Relaxed structures from a DFT study of an O vacancy near the interface of SiO2 on 4H-SiC(11-20)

They can include metastable forms and reference structures, such as a clean host or a free molecule. Learned potentials proposed many of the starting structures, and made any amorphous part.

A periodic cell (C80H4O56Si106, charge +2), relaxed in HSE06:
246
Lattice="10.6618 0 0 0 10.0772 0 0.455 0.5969 26.1351" pbc="T T T"
C 8.11 2.098 0.503
Si 2.849 0.149 0.631
C 2.847 2.067 0.576
C 6.408 9.497 0.566
Si 8.079 0.218 0.682
Si 4.583 5.176 0.74
C 4.561 7.063 0.665
Si 6.351 7.597 0.664
Si 1.045 2.622 0.776
Si 6.332 2.71 0.773
C 0.959 4.519 0.791
C 6.352 4.577 0.82
Si 9.936 5.289 0.8
C 10.091 7.176 0.774
C 1.138 9.497 0.801
Si 1.247 7.638 0.918
Si 9.037 2.704 2.143
Si 5.461 0.134 2.161
Si 3.714 2.653 2.195
C 7.28 7.087 2.22
C 3.695 9.6 2.198
C 9.035 9.634 2.163
Si 0.158 0.167 2.257
C 0.138 2.04 2.262
C 5.478 2.018 2.256
C 3.705 4.535 2.252
C 9.039 4.597 2.271
Si 1.935 5.137 2.312
Si 7.259 5.199 2.321
Si 3.749 7.699 2.269
Si 9.035 7.743 2.284
C 2.012 7.009 2.394
Si 8.143 0.181 3.749
C 2.81 2.044 3.738
C 8.152 2.068 3.709
C 6.38 9.598 3.708
Si 2.822 0.155 3.761
Si 1.031 2.665 3.808
Si 6.367 2.664 3.789
C 1.033 4.545 3.826
C 6.367 4.554 3.817
Si 4.596 5.181 3.799
Si 9.929 5.189 3.82
C 4.633 7.082 3.782
C 9.936 7.095 3.786
Si 1.057 7.705 3.846
Si 6.394 7.715 3.78
C 1.045 9.592 3.774
Si 0.151 0.156 5.323
Si 5.483 0.154 5.289
C 0.145 2.044 5.326
C 5.482 2.045 5.312
Si 3.703 2.669 5.301
Si 9.035 2.677 5.298
C 3.705 4.559 5.322
C 9.035 4.564 5.331
Si 7.26 5.192 5.348
C 7.272 7.089 5.311
Si 3.718 7.71 5.322
Si 9.039 7.72 5.331
C 3.709 9.598 5.29
C 9.032 9.61 5.28
Si 1.932 5.188 5.354
C 1.941 7.084 5.354
Si 2.817 0.156 6.844
Si 8.143 0.162 6.839
C 2.813 2.049 6.831
C 8.143 2.054 6.831
C 4.604 7.088 6.845
C 6.37 9.603 6.826
Si 1.036 2.674 6.871
Si 6.366 2.674 6.861
C 1.039 4.562 6.874
C 6.371 4.564 6.869
Si 4.597 5.193 6.864
Si 9.928 5.196 6.87
C 9.932 7.094 6.853
Si 1.047 7.715 6.881
Si 6.376 7.715 6.855
C 1.039 9.603 6.851
C 5.476 2.053 8.392
C 10.804 2.055 8.403
Si 3.699 2.675 8.379
Si 9.03 2.68 8.388
C 3.707 4.564 8.39
C 9.037 4.568 8.392
Si 1.933 5.197 8.412
Si 7.263 5.199 8.406
C 1.937 7.093 8.402
C 7.267 7.094 8.386
Si 3.713 7.715 8.384
Si 9.04 7.72 8.394
C 3.703 9.603 8.375
C 9.031 9.609 8.372
Si 0.146 10.24 8.395
Si 5.478 10.236 8.382
C 2.803 2.05 9.9
C 8.135 2.058 9.921
Si 6.361 2.68 9.941
C 1.044 4.569 9.943
C 6.376 4.57 9.94
Si 4.601 5.197 9.929
Si 9.932 5.202 9.927
C 4.609 7.09 9.904
C 9.938 7.097 9.922
Si 1.048 7.723 9.936
Si 6.382 7.72 9.926
C 1.03 9.614 9.93
C 6.363 9.61 9.92
Si 2.808 10.235 9.919
Si 8.139 10.241 9.916
Si 1.03 2.682 9.951
Si 3.685 2.675 11.432
Si 3.721 7.708 11.433
C 9.023 9.618 11.45
C 5.461 2.062 11.482
C 10.787 2.076 11.505
Si 9.017 2.687 11.461
C 3.71 4.558 11.456
C 9.047 4.574 11.457
Si 1.944 5.206 11.477
Si 7.272 5.203 11.475
C 1.945 7.099 11.46
C 7.296 7.101 11.458
Si 9.065 7.732 11.463
C 3.696 9.597 11.453
Si 5.459 10.247 11.46
Si 10.798 10.255 11.472
C 2.748 2.03 12.906
C 4.668 7.034 12.906
C 8.098 2.046 12.994
Si 6.343 2.685 13.04
C 1.09 4.62 13.046
C 6.392 4.571 13.031
Si 4.611 5.157 12.996
Si 9.96 5.229 12.97
C 9.966 7.112 13.008
Si 1.087 7.743 13.006
Si 6.399 7.741 12.972
C 1.016 9.618 13.006
C 6.32 9.63 12.999
Si 2.785 10.229 12.985
Si 8.099 10.227 12.982
Si 1.031 2.722 13.051
Si 3.579 2.593 14.426
Si 8.992 2.732 14.437
Si 3.876 7.684 14.399
C 9.044 4.615 14.485
Si 7.291 5.304 14.515
C 2.092 7.213 14.525
C 7.272 7.168 14.543
Si 9.036 7.708 14.531
C 3.737 9.527 14.488
C 9.002 9.562 14.462
Si 10.709 10.224 14.498
C 5.37 2.047 14.573
C 10.739 2.044 14.577
C 3.729 4.5 14.563
Si 2.002 5.33 14.585
Si 5.465 10.226 14.591
H 8.508 9.948 15.361
H 2.888 2.093 15.629
O 0.978 5.077 15.822
O 4.76 7.275 15.758
O 3.066 9.493 15.789
O 5.485 2.72 15.86
O 6.419 5.038 15.882
Si 10.035 5.328 15.906
O 9.709 6.934 15.864
Si 1.794 8.426 15.929
O 0.568 9.477 15.857
O 6.209 9.47 15.866
O 8.491 2.342 15.972
O 0.374 2.452 15.957
Si 4.974 4.301 15.957
Si 6.287 7.827 16.01
Si 9.737 2.828 16.911
O 9.633 4.439 17.218
O 1.681 7.644 17.335
O 4.263 4.641 17.365
O 6.855 7.553 17.572
O 9.783 2.095 18.324
Si 4.418 4.262 18.904
Si 1.746 7.832 18.914
Si 7.132 8.353 18.947
O 8.619 8.972 18.933
O 3.988 2.74 19.152
O 3.328 8.03 19.233
O 5.81 9.218 19.23
O 5.976 4.385 19.303
O 0.68 9.007 19.323
Si 9.309 2.183 19.849
O 1.331 6.55 19.816
O 3.536 10.423 19.782
O 3.567 5.206 19.882
Si 4.339 9.071 19.915
Si 9.893 9.317 19.918
O 7.742 2.534 19.964
Si 3.233 1.831 20.222
O 1.66 2.151 20.231
O 9.647 0.728 20.443
Si 6.833 3.738 20.494
O 7.288 7.677 20.632
O 10.075 3.245 20.781
Si 2.341 5.729 20.781
O 7.697 5.007 21.042
Si 0.91 3.054 21.338
O 9.695 8.474 21.314
O 4.596 8.631 21.448
O 1.561 4.518 21.478
O 3.707 2.033 21.747
O 5.942 3.296 21.744
Si 7.046 6.3 21.666
O 2.928 6.65 21.989
Si 8.289 8.374 22.039
O 5.522 6.273 22.114
Si 4.316 7.354 22.39
Si 5.003 2.339 22.628
O 1.002 2.318 22.787
O 8.021 6.971 22.783
O 7.829 9.588 22.938
O 5.804 0.986 22.955
Si 7.094 0.677 23.862
O 8.05 1.984 23.923
O 4.399 7.844 23.915
O 4.58 3.018 24.01
O 10.026 3.74 24.053
Si 0.86 3.137 24.174
O 2.225 4.021 24.353
O 7.609 4.554 24.433
Si 8.631 3.271 24.74
Si 3.646 3.686 25.129
O 6.467 10.398 25.33
Si 3.979 8.331 25.391
O 9.09 10.046 25.428
Si 7.788 5.774 25.524
O 7.464 7.392 25.475
O 3.877 9.968 25.48
O 0.766 2.462 25.644
O 4.308 5.112 25.556
O 0.95 10.044 25.583
H 6.025 2.864 25.735
O 9.405 5.657 25.678
O 2.472 7.747 25.692
Si 10.317 9.136 25.799
H 1.934 5.516 26.054

A periodic cell (C80H4O56Si106), relaxed in HSE06:
246
Lattice="10.6618 0 0 0 10.0772 0 0.455 0.5969 26.1351" pbc="T T T"
C 8.078 2.114 0.536
Si 2.75 0.144 0.608
C 2.796 2.069 0.586
C 6.384 9.518 0.619
Si 8.086 0.209 0.726
Si 4.543 5.185 0.731
C 4.522 7.072 0.665
C 9.997 7.205 0.684
Si 6.312 7.618 0.669
C 1.016 9.498 0.69
Si 0.995 2.628 0.76
Si 6.304 2.722 0.777
C 0.903 4.522 0.776
C 6.306 4.592 0.83
Si 9.89 5.339 0.787
Si 1.12 7.66 0.843
Si 8.995 2.721 2.14
Si 5.413 0.142 2.16
Si 0.093 0.158 2.196
Si 3.669 2.66 2.185
C 3.654 4.546 2.244
C 7.242 7.102 2.22
Si 3.68 7.708 2.243
Si 9.017 7.763 2.205
C 3.632 9.612 2.185
C 8.985 9.648 2.227
C 0.094 2.044 2.252
C 5.433 2.031 2.261
C 9 4.612 2.271
Si 1.881 5.159 2.281
Si 7.224 5.219 2.314
C 1.938 7.033 2.341
Si 2.772 0.162 3.741
C 2.769 2.054 3.739
C 8.109 2.081 3.719
C 1 9.604 3.743
C 6.327 9.611 3.721
Si 8.101 0.187 3.755
Si 0.989 2.672 3.786
Si 6.327 2.676 3.782
C 0.993 4.556 3.813
C 6.324 4.567 3.815
Si 4.552 5.195 3.781
Si 9.888 5.209 3.802
C 4.581 7.095 3.767
C 9.89 7.11 3.762
Si 1.009 7.714 3.805
Si 6.351 7.727 3.761
Si 0.112 0.163 5.295
Si 5.442 0.162 5.281
C 0.108 2.054 5.32
C 5.443 2.055 5.315
Si 3.664 2.678 5.289
Si 8.997 2.688 5.288
C 3.667 4.569 5.316
C 8.999 4.577 5.327
Si 1.893 5.198 5.332
Si 7.223 5.204 5.333
C 1.9 7.095 5.333
C 7.232 7.1 5.303
Si 3.677 7.72 5.302
Si 9.003 7.729 5.302
C 3.666 9.609 5.285
C 8.992 9.62 5.292
Si 2.782 0.164 6.831
Si 8.112 0.169 6.835
C 2.779 2.058 6.831
C 8.111 2.063 6.833
C 4.569 7.098 6.836
C 9.898 7.103 6.84
Si 6.343 7.724 6.838
C 1.004 9.613 6.838
C 6.335 9.613 6.826
Si 1.002 2.682 6.857
Si 6.333 2.683 6.852
C 1.008 4.572 6.866
C 6.338 4.573 6.864
Si 4.563 5.203 6.85
Si 9.895 5.207 6.855
Si 1.013 7.724 6.858
C 5.447 2.061 8.391
C 10.777 2.063 8.401
Si 3.67 2.683 8.372
Si 9.002 2.688 8.379
C 3.679 4.572 8.388
C 9.011 4.577 8.387
Si 1.905 5.205 8.398
Si 7.235 5.207 8.392
C 1.908 7.101 8.391
C 7.239 7.102 8.374
Si 3.684 7.722 8.373
Si 9.014 7.727 8.378
C 3.673 9.611 8.371
C 9.003 9.616 8.372
Si 5.449 10.243 8.373
Si 10.78 10.246 8.383
C 2.78 2.057 9.902
C 8.112 2.064 9.919
Si 1.006 2.688 9.947
Si 6.337 2.686 9.933
C 1.023 4.577 9.94
C 6.354 4.576 9.931
Si 4.578 5.203 9.923
Si 9.91 5.208 9.916
C 4.585 7.097 9.898
C 9.916 7.103 9.912
Si 1.026 7.729 9.928
Si 6.36 7.727 9.912
C 1.006 9.621 9.924
C 6.339 9.617 9.912
Si 2.785 10.241 9.913
Si 8.116 10.246 9.911
Si 3.664 2.68 11.432
C 9.032 4.58 11.45
C 7.278 7.106 11.441
Si 3.704 7.713 11.432
C 9.005 9.623 11.446
C 5.44 2.067 11.476
C 10.77 2.081 11.509
Si 8.999 2.691 11.456
C 3.694 4.564 11.461
Si 1.928 5.211 11.474
Si 7.255 5.209 11.46
C 1.929 7.105 11.459
Si 9.05 7.736 11.453
C 3.676 9.604 11.452
Si 5.44 10.252 11.451
Si 10.781 10.258 11.469
C 2.734 2.037 12.913
C 4.652 7.039 12.907
C 8.083 2.049 12.987
Si 6.329 2.689 13.03
C 1.085 4.625 13.048
C 6.38 4.574 13.015
Si 4.599 5.162 13.005
Si 9.953 5.233 12.962
C 9.96 7.115 12.994
Si 1.081 7.746 13.014
Si 6.387 7.743 12.957
C 1.002 9.622 13.004
C 6.305 9.633 12.983
Si 2.769 10.233 12.989
Si 8.084 10.228 12.978
Si 1.016 2.726 13.061
Si 3.572 2.6 14.433
Si 8.977 2.734 14.433
Si 3.877 7.688 14.417
C 9.041 4.614 14.468
Si 7.293 5.31 14.489
C 2.087 7.215 14.547
C 7.27 7.171 14.508
Si 9.031 7.703 14.518
C 3.721 9.53 14.49
C 8.992 9.56 14.456
Si 10.699 10.222 14.503
C 5.359 2.047 14.559
C 10.72 2.041 14.589
C 3.731 4.503 14.593
Si 1.998 5.333 14.599
Si 5.451 10.228 14.575
H 8.498 9.937 15.358
H 2.881 2.089 15.633
O 0.966 5.059 15.823
O 9.713 6.923 15.838
O 4.791 7.291 15.755
O 3.063 9.493 15.797
O 6.218 9.488 15.831
O 5.487 2.697 15.852
O 6.447 5.015 15.852
Si 10.022 5.314 15.904
O 0.563 9.473 15.854
O 8.451 2.345 15.953
O 0.328 2.435 15.979
Si 5.008 4.283 15.985
Si 6.331 7.848 16.001
Si 1.791 8.425 15.974
Si 9.678 2.809 16.934
O 9.604 4.428 17.206
O 4.423 4.602 17.441
O 1.675 7.676 17.391
O 7.023 7.566 17.46
O 9.659 2.07 18.335
Si 4.639 4.279 18.999
Si 1.799 7.821 18.992
Si 7.259 8.129 18.988
O 3.385 8.054 19.225
O 8.717 8.836 19.163
O 5.95 9.063 19.212
O 4.089 2.813 19.297
O 6.197 4.339 19.398
O 0.717 8.925 19.484
O 3.793 10.442 19.64
Si 9.363 2.146 19.917
O 3.828 5.324 19.894
O 1.49 6.483 19.858
Si 4.483 9.033 19.882
Si 3.371 1.757 20.249
O 1.782 2.011 20.24
O 7.826 2.485 20.221
O 7.269 7.067 20.202
Si 9.945 9.237 20.175
O 9.766 0.718 20.503
O 10.252 3.261 20.67
Si 6.937 3.733 20.706
Si 2.558 5.705 20.802
Si 1.052 3.002 21.287
O 1.83 4.408 21.405
O 7.81 4.886 21.407
O 4.646 8.655 21.44
Si 7.315 6.394 21.674
O 9.953 8.571 21.658
O 3.765 1.811 21.808
O 5.852 3.282 21.792
O 3.138 6.583 22.035
O 5.808 6.442 22.276
Si 4.499 7.381 22.417
Si 5.034 2.237 22.688
O 1.015 2.328 22.768
O 8.322 7.025 22.784
O 5.922 0.949 23.012
Si 9.125 8.424 23.054
O 7.978 9.563 23.196
O 4.423 7.907 23.932
Si 7.195 0.671 23.966
O 8.084 2.027 23.959
O 4.531 2.917 24.051
O 10.03 3.77 24.058
Si 0.847 3.132 24.157
O 2.209 4.02 24.353
O 7.569 4.549 24.456
Si 8.639 3.308 24.772
Si 3.62 3.663 25.133
Si 10.205 8.943 25.275
Si 3.94 8.345 25.389
O 6.453 10.489 25.411
O 4.292 5.09 25.55
Si 7.738 5.778 25.525
O 7.426 7.402 25.479
O 0.905 9.911 25.468
O 3.845 9.979 25.486
O 9.104 10.124 25.532
O 0.749 2.439 25.623
H 5.988 2.887 25.746
O 9.347 5.619 25.689
O 2.449 7.728 25.681
H 1.884 5.518 26.041

A periodic cell (C80H4O56Si106, charge +1, net moment 1 μB), relaxed in HSE06:
246
Lattice="10.6618 0 0 0 10.0772 0 0.455 0.5969 26.1351" pbc="T T T"
C 8.113 2.092 0.514
Si 2.814 0.143 0.633
C 2.84 2.068 0.582
C 6.423 9.5 0.584
Si 8.131 0.182 0.679
Si 4.581 5.178 0.741
C 4.557 7.064 0.667
C 10.062 7.203 0.748
Si 6.352 7.602 0.666
Si 1.037 2.628 0.784
Si 6.339 2.705 0.779
C 0.949 4.521 0.791
C 6.346 4.575 0.828
Si 9.935 5.334 0.801
C 1.095 9.511 0.773
Si 1.182 7.665 0.906
Si 9.032 2.712 2.141
Si 5.461 0.134 2.157
Si 0.139 0.16 2.238
Si 3.71 2.656 2.192
C 7.278 7.093 2.222
Si 9.051 7.759 2.236
C 3.688 9.605 2.197
C 9.022 9.645 2.205
C 0.131 2.043 2.268
C 5.473 2.02 2.261
C 3.696 4.539 2.252
C 9.036 4.604 2.273
Si 1.923 5.151 2.302
Si 7.26 5.208 2.32
Si 3.729 7.702 2.262
C 1.994 7.022 2.379
Si 8.138 0.183 3.749
C 2.804 2.048 3.74
C 8.145 2.075 3.716
C 6.369 9.603 3.717
Si 2.812 0.156 3.753
Si 1.023 2.67 3.802
Si 6.362 2.669 3.787
C 1.027 4.551 3.825
C 6.36 4.559 3.819
Si 4.59 5.188 3.792
Si 9.921 5.201 3.812
C 4.623 7.087 3.779
C 9.924 7.104 3.782
Si 1.045 7.709 3.832
Si 6.39 7.719 3.77
C 1.038 9.598 3.771
Si 0.144 0.158 5.313
Si 5.476 0.156 5.284
C 0.139 2.048 5.328
C 5.475 2.049 5.316
Si 3.697 2.673 5.295
Si 9.028 2.682 5.293
C 3.699 4.563 5.322
C 9.03 4.57 5.333
Si 1.925 5.193 5.345
Si 7.255 5.198 5.342
C 7.265 7.094 5.312
Si 3.711 7.714 5.314
Si 9.034 7.724 5.318
C 3.701 9.603 5.292
C 9.024 9.615 5.291
C 1.934 7.089 5.351
Si 2.811 0.159 6.838
Si 8.139 0.164 6.837
C 2.807 2.053 6.833
C 8.137 2.058 6.835
C 4.598 7.092 6.845
Si 6.371 7.719 6.848
C 6.364 9.607 6.83
Si 1.029 2.678 6.865
Si 6.361 2.678 6.857
C 1.034 4.566 6.874
C 6.365 4.567 6.87
Si 4.591 5.197 6.858
Si 9.922 5.201 6.864
C 9.926 7.098 6.854
Si 1.04 7.719 6.872
C 1.032 9.607 6.851
C 5.471 2.056 8.394
C 10.799 2.058 8.405
Si 3.693 2.678 8.374
Si 9.025 2.683 8.383
C 3.702 4.567 8.391
C 9.033 4.571 8.394
Si 1.928 5.2 8.405
Si 7.258 5.202 8.401
C 1.932 7.096 8.401
C 7.262 7.097 8.386
Si 3.708 7.717 8.379
Si 9.036 7.723 8.389
C 3.698 9.606 8.376
C 9.026 9.612 8.377
Si 5.473 10.239 8.378
Si 10.803 10.242 8.39
C 2.799 2.052 9.902
C 8.131 2.06 9.923
Si 1.025 2.684 9.947
Si 6.356 2.682 9.938
C 1.04 4.571 9.943
C 6.372 4.572 9.94
Si 4.596 5.199 9.925
Si 9.928 5.204 9.923
C 4.604 7.092 9.904
C 9.934 7.099 9.923
Si 1.044 7.725 9.931
Si 6.378 7.722 9.922
C 1.026 9.616 9.931
C 6.359 9.612 9.921
Si 2.804 10.237 9.915
Si 8.135 10.243 9.915
Si 3.68 2.676 11.43
Si 3.718 7.709 11.43
C 5.457 2.064 11.483
C 10.783 2.077 11.507
Si 9.013 2.688 11.459
C 3.707 4.559 11.458
C 9.044 4.576 11.457
Si 1.94 5.207 11.474
Si 7.268 5.205 11.471
C 1.942 7.1 11.46
C 7.292 7.102 11.459
Si 9.062 7.733 11.46
C 3.692 9.598 11.454
C 9.02 9.619 11.452
Si 5.455 10.248 11.458
Si 10.795 10.256 11.469
C 2.745 2.03 12.908
C 4.666 7.034 12.907
C 8.094 2.046 12.995
Si 6.34 2.685 13.038
C 1.087 4.621 13.047
C 6.389 4.571 13.031
Si 4.608 5.157 12.995
Si 9.957 5.23 12.968
C 9.963 7.113 13.008
Si 1.085 7.744 13.005
Si 6.396 7.741 12.971
C 1.014 9.619 13.007
C 6.318 9.63 12.999
Si 2.782 10.229 12.984
Si 8.096 10.227 12.981
Si 1.028 2.722 13.051
Si 3.577 2.592 14.425
Si 8.989 2.732 14.436
Si 3.876 7.683 14.4
C 9.042 4.615 14.484
Si 7.288 5.304 14.514
C 2.091 7.212 14.525
C 7.269 7.168 14.544
Si 9.033 7.707 14.53
C 3.735 9.526 14.487
C 8.999 9.561 14.463
Si 10.707 10.223 14.499
C 5.367 2.045 14.572
C 10.735 2.043 14.579
C 3.728 4.499 14.566
Si 2 5.329 14.584
Si 5.463 10.224 14.59
H 8.506 9.946 15.363
H 2.888 2.093 15.63
O 0.975 5.075 15.821
O 4.76 7.277 15.761
O 3.063 9.492 15.788
O 5.485 2.715 15.86
O 6.418 5.035 15.881
Si 10.032 5.326 15.905
O 9.709 6.933 15.862
Si 1.793 8.423 15.93
O 0.566 9.473 15.858
O 6.207 9.47 15.866
O 8.485 2.343 15.971
O 0.367 2.449 15.962
Si 4.974 4.296 15.961
Si 6.289 7.827 16.018
Si 9.729 2.826 16.916
O 9.63 4.438 17.216
O 1.686 7.638 17.332
O 4.271 4.625 17.374
O 6.864 7.547 17.572
O 9.767 2.095 18.328
Si 4.438 4.262 18.919
Si 1.757 7.826 18.914
O 8.633 8.96 18.926
Si 7.149 8.325 18.968
O 3.993 2.751 19.191
O 3.34 8.023 19.225
O 5.825 9.199 19.23
O 6.001 4.372 19.3
O 0.69 9.001 19.315
O 3.556 10.419 19.73
O 1.346 6.542 19.812
Si 9.315 2.175 19.862
O 3.599 5.232 19.879
Si 4.351 9.066 19.909
Si 9.901 9.305 19.914
O 7.749 2.523 19.996
Si 3.25 1.806 20.239
O 1.676 2.121 20.249
O 9.659 0.716 20.44
Si 6.832 3.728 20.517
O 7.312 7.646 20.607
O 10.097 3.239 20.774
Si 2.363 5.729 20.783
O 7.692 4.994 21.067
Si 0.928 3.041 21.346
O 9.727 8.453 21.306
O 4.584 8.645 21.448
O 1.596 4.5 21.458
O 5.905 3.288 21.737
Si 7.057 6.314 21.658
O 3.731 1.946 21.766
O 2.939 6.652 21.988
O 5.535 6.3 22.114
Si 8.371 8.37 22.117
Si 4.32 7.369 22.402
Si 5.019 2.303 22.651
O 1.01 2.317 22.794
O 8.041 6.955 22.787
O 5.863 0.98 22.973
O 7.877 9.593 22.964
Si 7.148 0.683 23.906
O 8.079 2.004 23.924
O 4.388 7.855 23.922
O 4.573 2.994 24.016
O 10.038 3.749 24.051
Si 0.864 3.134 24.186
O 2.233 4.015 24.349
O 7.609 4.551 24.438
Si 8.65 3.282 24.765
Si 3.647 3.678 25.14
O 6.479 10.413 25.35
Si 3.96 8.335 25.406
Si 10.328 8.965 25.389
Si 7.785 5.77 25.534
O 7.449 7.384 25.473
O 3.877 9.971 25.488
O 9.121 10.067 25.458
O 0.767 2.459 25.649
O 4.316 5.104 25.553
O 0.948 9.996 25.582
H 6.024 2.863 25.745
O 9.395 5.63 25.692
O 2.465 7.746 25.707
H 1.928 5.52 26.058
